Relaxed structures: Pnma SrSnO3(101) on Pm-3m SrTiO3(100)

1 cell of SrSnO3(101) on 4 of SrTiO3(100), with [10-1] along [010]; the film is strained by −3.4% and −3.5% in the plane and +3.1% along its normal. The learned potential PET-MAD placed the film on the substrate, for up to three pairs of terminations. DFT then relaxed up to 6 Å on each side of the interface, with the rest of the substrate held and the rest of the film rigid, and the same atoms of each slab alone.

The interface (120 O, 20 Sn, 40 Sr and 20 Ti atoms), relaxed in r2SCAN+rVV10:
200
Lattice="7.804 0 0 0 7.804 0 0 0 51.84" pbc="T T F"
O 1.948 1.948 6.669
O 5.85 1.948 6.669
O 1.948 5.85 6.669
O 5.85 5.85 6.669
Sr 0.004 0.002 6.877
Sr 3.906 0.002 6.877
Sr 0.004 3.904 6.877
Sr 3.906 3.904 6.877
O 3.901 1.949 8.615
O 7.803 1.949 8.615
Ti 1.952 1.952 8.569
Ti 5.854 1.952 8.569
O 1.95 3.9 8.614
O 5.852 3.9 8.614
Ti 1.952 5.854 8.569
O 3.901 5.851 8.615
Ti 5.854 5.854 8.569
O 7.803 5.851 8.615
O 1.95 7.802 8.614
O 5.852 7.802 8.614
Sr 0.002 0.001 10.623
Sr 3.904 0.001 10.623
O 1.95 1.949 10.58
O 5.852 1.949 10.58
Sr 0.002 3.903 10.623
Sr 3.904 3.903 10.623
O 1.95 5.851 10.58
O 5.852 5.851 10.58
O 1.951 0 12.515
O 5.853 0 12.515
O 0 1.951 12.515
Ti 1.951 1.951 12.515
O 3.902 1.951 12.515
Ti 5.853 1.951 12.515
O 1.951 3.902 12.515
O 5.853 3.902 12.515
O 0 5.853 12.515
Ti 1.951 5.853 12.515
O 3.902 5.853 12.515
Ti 5.853 5.853 12.515
Sr 0 0 14.466
Sr 3.902 0 14.466
O 1.951 1.951 14.466
O 5.853 1.951 14.466
Sr 0 3.902 14.466
Sr 3.902 3.902 14.466
O 1.951 5.853 14.466
O 5.853 5.853 14.466
O 1.951 0 16.417
O 5.853 0 16.417
O 0 1.951 16.417
Ti 1.951 1.951 16.417
O 3.902 1.951 16.417
Ti 5.853 1.951 16.417
O 1.951 3.902 16.417
O 5.853 3.902 16.417
O 0 5.853 16.417
Ti 1.951 5.853 16.417
O 3.902 5.853 16.417
Ti 5.853 5.853 16.417
Sr 0 0 18.368
Sr 3.902 0 18.368
O 1.951 1.951 18.368
O 5.853 1.951 18.368
Sr 0 3.902 18.368
Sr 3.902 3.902 18.368
O 1.951 5.853 18.368
O 5.853 5.853 18.368
O 2.02 0 20.341
O 5.782 0.001 20.287
O 0.002 1.882 20.297
Ti 5.851 1.946 20.315
Ti 1.942 1.956 20.315
O 3.904 2.019 20.33
O 1.883 3.902 20.285
O 5.92 3.902 20.34
Ti 1.942 5.847 20.315
O 3.904 5.785 20.331
O 0.002 5.923 20.297
Ti 5.851 5.857 20.315
Sr 3.897 0 22.244
Sr 7.797 -0.001 22.251
O 5.895 1.899 22.262
O 1.924 2.007 22.263
Sr 3.888 3.902 22.256
Sr 7.795 3.902 22.26
O 1.922 5.799 22.264
O 5.896 5.906 22.262
O 1.859 0.001 24.129
O 3.909 1.861 24.144
O 5.764 3.903 24.119
O 3.909 5.945 24.142
Ti 1.946 1.949 24.214
Ti 5.833 1.959 24.212
Ti 5.833 5.844 24.213
Ti 1.945 5.853 24.215
O 5.939 0.001 24.276
O 0.007 2.044 24.254
O 2.045 3.903 24.274
O 0.007 5.762 24.256
Sr 0.006 0.001 26.066
Sr 3.899 0 26.082
Sr 3.871 3.902 26.15
Sr 7.763 3.9 26.114
O 2.059 1.852 26.158
O 5.788 2.069 26.16
O 5.786 5.737 26.16
O 2.061 5.955 26.158
O 5.403 0.001 28.09
O 0.019 1.489 28.09
O 1.523 3.903 28.054
O 0.02 6.318 28.09
Sn 1.961 1.963 28.241
Sn 5.88 1.951 28.243
Sn 1.961 5.843 28.24
Sn 5.88 5.855 28.243
O 2.386 0 28.391
O 3.923 2.4 28.355
O 6.34 3.903 28.358
O 3.923 5.408 28.358
Sr 0.087 0.002 30.211
Sr 3.999 0.001 30.248
O 6.054 1.758 30.32
O 1.823 2.132 30.321
O 1.82 5.674 30.322
O 6.056 6.048 30.32
Sr 3.849 3.904 30.369
Sr 7.775 3.903 30.405
O 5.583 3.903 32.102
O 1.573 0.002 32.209
O 3.944 1.567 32.168
O 3.944 6.237 32.162
Sn 1.995 1.952 32.398
Sn 5.897 1.952 32.398
Sn 1.995 5.854 32.399
Sn 5.896 5.854 32.398
O 0.046 2.335 32.628
O 2.417 3.902 32.587
O 0.046 5.471 32.635
O 6.21 0 32.694
Sr 4.034 0.002 34.352
Sr 0.159 7.803 34.408
O 2.2 1.725 34.484
O 5.691 2.18 34.483
O 5.685 5.633 34.484
O 2.206 6.075 34.484
Sr 3.858 3.903 34.616
Sr 7.731 3.904 34.559
O 0.041 1.567 36.339
O 1.68 3.903 36.273
O 0.041 6.237 36.333
O 5.475 0.002 36.38
Sn 1.994 1.952 36.569
Sn 5.897 1.952 36.569
Sn 1.994 5.854 36.569
Sn 5.896 5.854 36.57
O 3.948 2.335 36.799
O 6.319 3.902 36.758
O 3.947 5.471 36.806
O 2.308 0 36.865
Sr 0.132 0.002 38.523
Sr 4.061 7.803 38.579
O 6.101 1.725 38.656
O 1.789 2.18 38.654
Sr 3.828 3.904 38.73
O 1.783 5.633 38.655
O 6.108 6.075 38.655
Sr 7.759 3.903 38.787
O 5.582 3.903 40.444
O 3.943 1.567 40.51
O 3.943 6.237 40.504
O 1.544 0.001 40.565
Sn 1.99 1.951 40.728
Sn 5.905 1.952 40.727
Sn 1.989 5.855 40.729
Sn 5.905 5.853 40.728
O 2.438 3.903 40.921
O 6.234 0.001 41.026
O 0.049 2.366 40.954
O 0.049 5.441 40.961
Sr 4.042 0.002 42.726
Sr 0.121 0.001 42.807
O 2.188 1.737 42.806
O 5.721 2.167 42.804
O 5.718 5.639 42.804
O 2.192 6.067 42.806
Sr 7.799 3.9 42.937
Sr 3.878 3.902 42.957
O 5.602 0.001 44.693
O 0.073 1.621 44.72
O 1.744 3.902 44.66
O 0.074 6.183 44.716
Sn 2.054 1.914 44.856
Sn 5.898 1.976 44.854
Sn 5.898 5.828 44.853
Sn 2.054 5.889 44.856
O 3.975 2.389 45.101
O 6.393 3.902 45.104
O 3.975 5.414 45.104
O 2.459 0 45.181

The strained slab of Pnma SrSnO3(101) alone (60 O, 20 Sn and 20 Sr atoms), relaxed in r2SCAN+rVV10:
100
Lattice="7.804 0 0 0 7.804 0 0 0 33.6" pbc="T T F"
Sr 0.016 0.006 7.348
O 2.052 1.849 7.281
O 5.829 2.073 7.287
O 5.824 5.733 7.287
O 2.059 5.957 7.282
Sr 3.847 0.001 7.382
Sr 7.702 3.902 7.412
Sr 3.875 3.908 7.458
O 1.498 3.904 9.235
O 5.388 0.002 9.257
O 0.018 1.47 9.27
O 0.019 6.341 9.264
Sn 1.962 1.96 9.354
Sn 5.874 1.954 9.361
Sn 1.962 5.849 9.355
Sn 5.875 5.855 9.36
O 2.416 0.003 9.537
O 3.921 2.422 9.512
O 6.356 3.905 9.526
O 3.921 5.39 9.518
Sr 0.074 0.003 11.376
Sr 4.004 0.003 11.407
O 6.042 1.76 11.453
O 1.823 2.126 11.452
Sr 3.834 3.904 11.528
O 1.819 5.685 11.454
O 6.047 6.05 11.453
Sr 7.783 3.905 11.561
O 5.578 3.906 13.24
O 1.568 0.004 13.347
O 3.938 1.569 13.306
O 3.938 6.24 13.301
Sn 1.99 1.954 13.537
Sn 5.892 1.954 13.537
Sn 1.99 5.856 13.538
Sn 5.891 5.856 13.537
O 2.412 3.904 13.725
O 6.205 0.003 13.832
O 0.041 2.338 13.767
O 0.041 5.473 13.774
Sr 0.154 0.001 15.547
Sr 4.029 0.004 15.491
O 2.195 1.727 15.623
O 5.686 2.183 15.621
O 5.68 5.636 15.623
O 2.201 6.077 15.623
Sr 7.726 3.907 15.698
Sr 3.853 3.906 15.755
O 1.675 3.906 17.411
O 5.47 0.004 17.518
O 0.036 1.569 17.477
O 0.036 6.24 17.472
Sn 1.989 1.954 17.708
Sn 5.891 1.954 17.708
Sn 1.988 5.856 17.708
Sn 5.891 5.856 17.709
O 3.943 2.338 17.938
O 6.314 3.904 17.896
O 3.942 5.473 17.945
O 2.302 0.003 18.003
Sr 0.126 0.004 19.662
Sr 4.055 0.001 19.718
O 6.096 1.727 19.794
O 1.784 2.183 19.792
O 1.777 5.636 19.794
O 6.102 6.077 19.794
Sr 3.823 3.907 19.869
Sr 7.754 3.906 19.926
O 3.937 1.569 21.648
O 5.577 3.906 21.582
O 3.937 6.24 21.643
O 1.538 0.004 21.704
Sn 1.985 1.954 21.867
Sn 5.899 1.954 21.865
Sn 1.984 5.857 21.868
Sn 5.899 5.856 21.867
O 0.044 2.369 22.093
O 2.432 3.905 22.06
O 0.043 5.444 22.1
O 6.228 0.003 22.165
Sr 0.115 0.003 23.946
Sr 4.037 0.004 23.865
O 2.183 1.74 23.944
O 5.716 2.169 23.943
O 5.713 5.642 23.943
O 2.187 6.07 23.945
Sr 3.873 3.905 24.096
Sr 7.793 3.902 24.076
O 5.597 0.003 25.832
O 1.738 3.904 25.799
O 0.068 1.623 25.858
O 0.068 6.186 25.855
Sn 2.049 1.917 25.995
Sn 5.893 1.979 25.993
Sn 5.893 5.831 25.992
Sn 2.048 5.892 25.995
O 3.97 2.391 26.24
O 6.388 3.905 26.243
O 3.97 5.417 26.243
O 2.454 0.003 26.319

The interface (120 O, 20 Sn, 40 Sr and 20 Ti atoms), relaxed in r2SCAN+rVV10:
200
Lattice="7.804 0 0 0 7.804 0 0 0 51.84" pbc="T T F"
O 1.989 0.035 6.747
O 5.891 0.035 6.747
O 1.989 3.937 6.747
O 5.891 3.937 6.747
Ti 1.89 1.905 6.84
Ti 5.792 1.905 6.84
O 0.046 1.979 6.753
O 3.948 1.979 6.753
Ti 1.89 5.806 6.84
Ti 5.792 5.806 6.84
O 0.046 5.881 6.753
O 3.948 5.881 6.753
Sr 3.867 3.886 8.581
Sr 7.769 3.886 8.581
Sr 3.867 7.787 8.581
Sr 7.769 7.787 8.581
O 1.97 1.957 8.681
O 5.872 1.957 8.681
O 1.97 5.859 8.681
O 5.872 5.859 8.681
O 1.979 0.001 10.632
O 5.881 0.001 10.632
Ti 1.908 1.948 10.649
Ti 5.81 1.948 10.649
O 0.022 1.952 10.631
O 3.924 1.952 10.631
O 1.979 3.902 10.632
O 5.881 3.902 10.632
Ti 1.908 5.85 10.649
Ti 5.81 5.85 10.649
O 0.022 5.854 10.631
O 3.924 5.854 10.631
Sr 0 0 12.571
Sr 3.902 0 12.571
O 1.951 1.951 12.571
O 5.853 1.951 12.571
Sr 0 3.902 12.571
Sr 3.902 3.902 12.571
O 1.951 5.853 12.571
O 5.853 5.853 12.571
O 1.951 0 14.522
O 5.853 0 14.522
O 0 1.951 14.522
Ti 1.951 1.951 14.522
O 3.902 1.951 14.522
Ti 5.853 1.951 14.522
O 1.951 3.902 14.522
O 5.853 3.902 14.522
O 0 5.853 14.522
Ti 1.951 5.853 14.522
O 3.902 5.853 14.522
Ti 5.853 5.853 14.522
Sr 0 0 16.473
Sr 3.902 0 16.473
O 1.951 1.951 16.473
O 5.853 1.951 16.473
Sr 0 3.902 16.473
Sr 3.902 3.902 16.473
O 1.951 5.853 16.473
O 5.853 5.853 16.473
O 1.951 0 18.424
O 5.853 0 18.424
O 0 1.951 18.424
Ti 1.951 1.951 18.424
O 3.902 1.951 18.424
Ti 5.853 1.951 18.424
O 1.951 3.902 18.424
O 5.853 3.902 18.424
O 0 5.853 18.424
Ti 1.951 5.853 18.424
O 3.902 5.853 18.424
Ti 5.853 5.853 18.424
Sr 3.893 -0.001 20.357
Sr 7.802 -0.001 20.356
O 1.971 1.929 20.37
O 5.843 1.972 20.37
Sr 3.898 3.902 20.361
Sr 7.795 3.901 20.36
O 5.845 5.834 20.37
O 1.969 5.877 20.369
O 5.76 0.001 22.271
O 0.005 1.859 22.273
Ti 5.847 1.949 22.321
Ti 1.934 1.958 22.32
O 3.907 2.045 22.341
O 1.858 3.903 22.256
O 5.946 3.903 22.344
Ti 1.934 5.844 22.321
O 3.907 5.761 22.336
O 0.005 5.947 22.277
Ti 5.847 5.853 22.321
O 2.04 0.002 22.356
Sr 3.899 0 24.187
Sr 7.791 0 24.2
Sr 3.877 3.901 24.221
Sr 7.786 3.902 24.24
O 5.928 1.896 24.267
O 1.909 2.039 24.268
O 1.915 5.77 24.268
O 5.923 5.912 24.267
O 1.49 0.002 26.228
O 3.916 1.477 26.238
O 5.391 3.904 26.232
O 3.916 6.333 26.244
O 6.309 0.002 26.439
Sn 1.972 1.952 26.351
Sn 5.857 1.961 26.351
O 0.014 2.411 26.426
O 2.435 3.904 26.438
O 0.014 5.397 26.42
Sn 5.857 5.847 26.351
Sn 1.972 5.856 26.352
Sr 0.065 0.004 28.366
Sr 3.945 0.003 28.369
O 2.105 1.805 28.431
O 5.763 2.089 28.435
O 5.766 5.719 28.435
O 2.103 6.005 28.431
Sr 3.893 3.906 28.491
Sr 7.764 3.905 28.451
O 0.039 1.514 30.339
O 1.595 3.906 30.281
O 0.039 6.299 30.338
O 5.437 0.003 30.364
Sn 1.982 1.965 30.514
Sn 5.899 1.952 30.518
Sn 1.981 5.847 30.514
Sn 5.901 5.857 30.517
O 2.378 0.004 30.731
O 3.944 2.38 30.686
O 6.347 3.904 30.657
O 3.943 5.433 30.689
Sr 0.134 0.004 32.461
Sr 4.063 0.001 32.517
O 6.104 1.727 32.594
O 1.791 2.182 32.592
O 1.785 5.636 32.593
O 6.11 6.077 32.593
Sr 3.83 3.906 32.669
Sr 7.762 3.905 32.725
O 3.945 1.569 34.448
O 5.584 3.905 34.382
O 3.945 6.239 34.442
O 1.575 0.004 34.489
Sn 1.996 1.954 34.679
Sn 5.898 1.954 34.678
Sn 1.996 5.856 34.679
Sn 5.897 5.856 34.678
O 0.048 2.337 34.908
O 2.419 3.904 34.867
O 0.047 5.473 34.915
O 6.211 0.003 34.974
Sr 4.035 0.004 36.632
Sr 0.16 0.001 36.688
O 2.201 1.727 36.765
O 5.693 2.182 36.763
Sr 7.732 3.906 36.84
O 5.686 5.636 36.764
O 2.207 6.077 36.764
Sr 3.859 3.905 36.897
O 0.042 1.569 38.619
O 1.681 3.905 38.553
O 0.042 6.239 38.613
O 5.476 0.004 38.66
Sn 1.996 1.954 38.849
Sn 5.898 1.954 38.85
Sn 1.995 5.856 38.849
Sn 5.897 5.856 38.85
O 6.32 3.904 39.038
O 2.309 0.003 39.145
O 3.949 2.337 39.08
O 3.949 5.473 39.086
Sr 0.102 0.004 40.829
Sr 4.048 0.002 40.859
O 6.062 1.783 40.935
O 1.844 2.149 40.933
O 1.84 5.661 40.933
O 6.067 6.026 40.934
Sr 0.012 3.904 41.008
Sr 3.886 3.902 40.979
O 1.532 0.001 42.859
O 3.965 1.484 42.874
O 5.47 3.904 42.855
O 3.965 6.323 42.873
Sn 5.924 1.945 43.033
Sn 2.012 1.953 43.026
Sn 2.011 5.853 43.027
Sn 5.925 5.862 43.032
O 6.392 0.002 43.146
O 0.063 2.437 43.117
O 2.501 3.903 43.127
O 0.063 5.371 43.12
Sr 4.01 0.002 44.93
Sr 0.055 3.901 45.038
Sr 4.038 3.904 45.004
Sr 0.186 7.803 44.973
O 2.057 1.827 45.1
O 5.833 2.057 45.107
O 5.832 5.751 45.106
O 2.06 5.978 45.1

The strained slab of Pnma SrSnO3(101) alone (60 O, 20 Sn and 20 Sr atoms), relaxed in r2SCAN+rVV10:
100
Lattice="7.804 0 0 0 7.804 0 0 0 33.6" pbc="T T F"
O 5.431 3.909 7.292
O 1.501 0.007 7.351
O 3.903 1.54 7.357
O 3.903 6.278 7.357
Sn 1.979 1.932 7.605
Sn 5.825 1.994 7.602
Sn 5.825 5.824 7.602
Sn 1.979 5.886 7.605
O 0 2.272 7.715
O 0 5.545 7.713
O 6.119 0.007 7.779
O 2.248 3.909 7.763
Sr 0.065 0.008 9.512
Sr 3.993 0.007 9.503
O 2.149 1.75 9.645
O 5.707 2.164 9.645
Sr 7.771 3.91 9.626
O 5.707 5.654 9.645
O 2.149 6.069 9.645
Sr 3.843 3.909 9.714
O 1.63 3.91 11.43
O 5.441 0.007 11.537
O 0.033 1.529 11.506
O 0.033 6.29 11.504
Sn 1.978 1.96 11.722
Sn 5.894 1.961 11.723
Sn 1.978 5.86 11.722
Sn 5.895 5.857 11.723
O 3.939 2.377 11.91
O 6.353 3.909 11.877
O 3.939 5.445 11.913
O 2.347 0.008 11.991
Sr 0.13 0.008 13.665
Sr 4.058 0.005 13.721
O 6.099 1.731 13.797
O 1.787 2.186 13.795
O 1.78 5.64 13.796
O 6.105 6.081 13.797
Sr 3.826 3.91 13.872
Sr 7.757 3.91 13.929
O 5.58 3.909 15.585
O 3.94 6.243 15.646
O 1.57 0.008 15.692
O 3.94 1.573 15.651
Sn 1.992 1.958 15.882
Sn 5.894 1.958 15.882
Sn 1.992 5.86 15.883
Sn 5.893 5.86 15.882
O 0.043 2.342 16.112
O 2.414 3.908 16.07
O 0.043 5.477 16.119
O 6.207 0.007 16.177
Sr 4.031 0.008 17.836
Sr 0.156 0.005 17.892
O 2.196 1.731 17.968
O 5.688 2.186 17.966
Sr 7.727 3.91 18.043
O 5.682 5.64 17.968
O 2.203 6.081 17.968
Sr 3.855 3.91 18.1
O 0.038 1.573 19.822
O 1.677 3.909 19.756
O 0.038 6.243 19.817
O 5.471 0.008 19.863
Sn 1.991 1.958 20.053
Sn 5.893 1.958 20.053
Sn 1.99 5.86 20.053
Sn 5.893 5.86 20.054
O 6.316 3.908 20.241
O 2.304 0.007 20.348
O 3.945 2.342 20.283
O 3.944 5.477 20.29
Sr 0.098 0.008 22.032
Sr 4.043 0.006 22.063
O 6.057 1.787 22.138
O 1.839 2.153 22.137
O 1.835 5.665 22.137
O 6.063 6.03 22.137
Sr 0.007 3.908 22.211
Sr 3.881 3.906 22.183
O 1.527 0.005 24.063
O 3.96 1.488 24.078
O 5.465 3.908 24.059
O 3.961 6.327 24.076
Sn 5.92 1.949 24.236
Sn 2.007 1.957 24.23
Sn 2.007 5.857 24.23
Sn 5.92 5.866 24.235
O 0.059 2.441 24.32
O 2.496 3.907 24.33
O 0.059 5.375 24.323
O 6.387 0.006 24.35
Sr 4.005 0.006 26.134
Sr 0.181 0.003 26.177
Sr 0.051 3.906 26.241
Sr 4.033 3.908 26.208
O 2.053 1.832 26.303
O 5.828 2.061 26.311
O 5.827 5.755 26.309
O 2.056 5.982 26.303

The interface (120 O, 20 Sn, 40 Sr and 20 Ti atoms), relaxed in r2SCAN+rVV10:
200
Lattice="7.804 0 0 0 7.804 0 0 0 51.84" pbc="T T F"
O 1.948 1.948 6.593
O 5.85 1.948 6.593
O 1.948 5.85 6.593
O 5.85 5.85 6.593
Sr 0.004 0.002 6.802
Sr 3.906 0.002 6.802
Sr 0.004 3.904 6.802
Sr 3.906 3.904 6.802
O 3.901 1.949 8.54
O 7.803 1.949 8.54
Ti 1.952 1.952 8.494
Ti 5.854 1.952 8.494
O 1.95 3.9 8.539
O 5.852 3.9 8.539
Ti 1.952 5.854 8.494
O 3.901 5.851 8.54
Ti 5.854 5.854 8.494
O 7.803 5.851 8.54
O 1.95 7.802 8.539
O 5.852 7.802 8.539
Sr 0.002 0.001 10.547
Sr 3.904 0.001 10.547
O 1.95 1.949 10.505
O 5.852 1.949 10.505
Sr 0.002 3.903 10.547
Sr 3.904 3.903 10.547
O 1.95 5.851 10.505
O 5.852 5.851 10.505
O 1.951 0 12.44
O 5.853 0 12.44
O 0 1.951 12.44
Ti 1.951 1.951 12.44
O 3.902 1.951 12.44
Ti 5.853 1.951 12.44
O 1.951 3.902 12.44
O 5.853 3.902 12.44
O 0 5.853 12.44
Ti 1.951 5.853 12.44
O 3.902 5.853 12.44
Ti 5.853 5.853 12.44
Sr 0 0 14.391
Sr 3.902 0 14.391
O 1.951 1.951 14.391
O 5.853 1.951 14.391
Sr 0 3.902 14.391
Sr 3.902 3.902 14.391
O 1.951 5.853 14.391
O 5.853 5.853 14.391
O 1.951 0 16.342
O 5.853 0 16.342
O 0 1.951 16.342
Ti 1.951 1.951 16.342
O 3.902 1.951 16.342
Ti 5.853 1.951 16.342
O 1.951 3.902 16.342
O 5.853 3.902 16.342
O 0 5.853 16.342
Ti 1.951 5.853 16.342
O 3.902 5.853 16.342
Ti 5.853 5.853 16.342
Sr 0 0 18.293
Sr 3.902 0 18.293
O 1.951 1.951 18.293
O 5.853 1.951 18.293
Sr 0 3.902 18.293
Sr 3.902 3.902 18.293
O 1.951 5.853 18.293
O 5.853 5.853 18.293
O 1.924 0.011 20.202
O 5.882 0.013 20.241
Ti 1.954 1.913 20.233
Ti 5.856 1.92 20.233
O 1.98 3.914 20.243
O 5.826 3.914 20.191
Ti 1.946 5.819 20.234
Ti 5.847 5.815 20.231
O 3.903 5.89 20.249
O 3.901 1.932 20.252
O 0.002 1.988 20.252
O 0.004 5.835 20.254
O 1.954 1.944 22.194
O 5.853 2.039 22.178
Sr 3.91 3.841 22.218
Sr 7.796 3.839 22.21
O 5.853 5.841 22.181
O 1.957 5.928 22.191
Sr 0.015 7.741 22.216
Sr 3.888 7.74 22.202
O 5.833 0.049 23.845
O 1.931 3.949 23.881
O 1.97 0.053 24.006
O 5.872 3.955 23.995
Ti 1.957 1.821 24.106
Ti 5.85 1.804 24.083
Ti 1.953 5.707 24.099
Ti 5.855 5.724 24.092
O -0.001 1.983 24.312
O 3.906 2.043 24.314
O 0.01 5.936 24.31
O 3.896 5.876 24.317
O 5.852 1.863 26.112
O 1.95 2.243 26.145
O 5.851 6.157 26.078
O 1.951 5.773 26.175
Sn 3.918 2.131 26.499
Sn 7.791 2.135 26.486
Sn 3.914 6.027 26.5
Sn 7.796 6.024 26.489
O 3.711 0.167 26.717
O 7.597 4.07 26.755
O 0.122 0.168 26.852
O 4.028 4.069 26.906
Sr 1.972 0.181 28.53
Sr 5.869 0.176 28.502
Sr 1.901 4.077 28.529
O 4.069 2.005 28.587
O 7.771 2.204 28.585
O 7.757 5.934 28.585
O 4.086 6.135 28.587
Sr 5.849 4.078 28.664
O 7.365 0.171 30.529
O 1.992 1.668 30.495
O 3.495 4.073 30.45
O 1.992 6.477 30.481
Sn 0.05 2.116 30.668
Sn 3.93 2.139 30.665
Sn 0.05 6.029 30.667
Sn 3.93 6.008 30.664
O 5.896 2.559 30.817
O 0.498 4.073 30.781
O 5.896 5.59 30.829
O 4.331 0.172 30.876
Sr 2.087 0.171 32.61
Sr 6.016 0.168 32.666
O 0.252 1.894 32.743
O 3.744 2.349 32.741
O 3.738 5.802 32.742
O 0.259 6.244 32.742
Sr 5.783 4.073 32.818
Sr 1.911 4.072 32.874
O 7.537 4.072 34.531
O 3.527 0.17 34.638
O 5.898 1.736 34.597
O 5.897 6.406 34.591
Sn 0.047 2.121 34.827
Sn 3.949 2.12 34.828
Sn 0.046 6.023 34.827
Sn 3.949 6.023 34.828
O 4.371 4.071 35.016
O 0.36 0.169 35.123
O 2.001 2.504 35.057
O 2 5.64 35.064
Sr 2.113 0.168 36.837
Sr 5.988 0.171 36.781
O 4.154 1.894 36.914
O 7.646 2.349 36.912
O 7.639 5.802 36.913
O 4.16 6.244 36.913
Sr 1.881 4.073 36.989
Sr 5.812 4.072 37.045
O 3.634 4.072 38.702
O 7.429 0.17 38.809
O 1.995 1.736 38.768
O 1.995 6.406 38.762
Sn 0.047 2.12 38.999
Sn 3.948 2.121 38.998
Sn 0.046 6.023 38.999
Sn 3.948 6.023 38.998
O 5.902 2.504 39.228
O 0.469 4.071 39.187
O 5.901 5.64 39.235
O 4.262 0.169 39.294
Sr 2.055 0.17 40.978
Sr 6.001 0.169 41.008
O 0.211 1.949 41.084
O 3.797 2.316 41.082
Sr 5.839 4.068 41.128
O 3.793 5.828 41.082
O 0.216 6.193 41.083
Sr 1.965 4.071 41.157
O 3.485 0.168 43.008
O 5.918 1.651 43.023
O 7.422 4.071 43.004
O 5.918 6.49 43.022
Sn 0.073 2.112 43.181
Sn 3.965 2.12 43.175
Sn 0.073 6.028 43.181
Sn 3.964 6.02 43.176
O 0.54 0.169 43.295
O 2.016 2.604 43.266
O 4.453 4.069 43.276
O 2.016 5.537 43.269
Sr 2.139 0.165 45.122
Sr 5.963 0.168 45.079
O 4.01 1.994 45.249
Sr 2.008 4.068 45.187
Sr 5.99 4.071 45.153
O 4.013 6.144 45.249
O 7.786 2.224 45.256
O 7.784 5.917 45.255
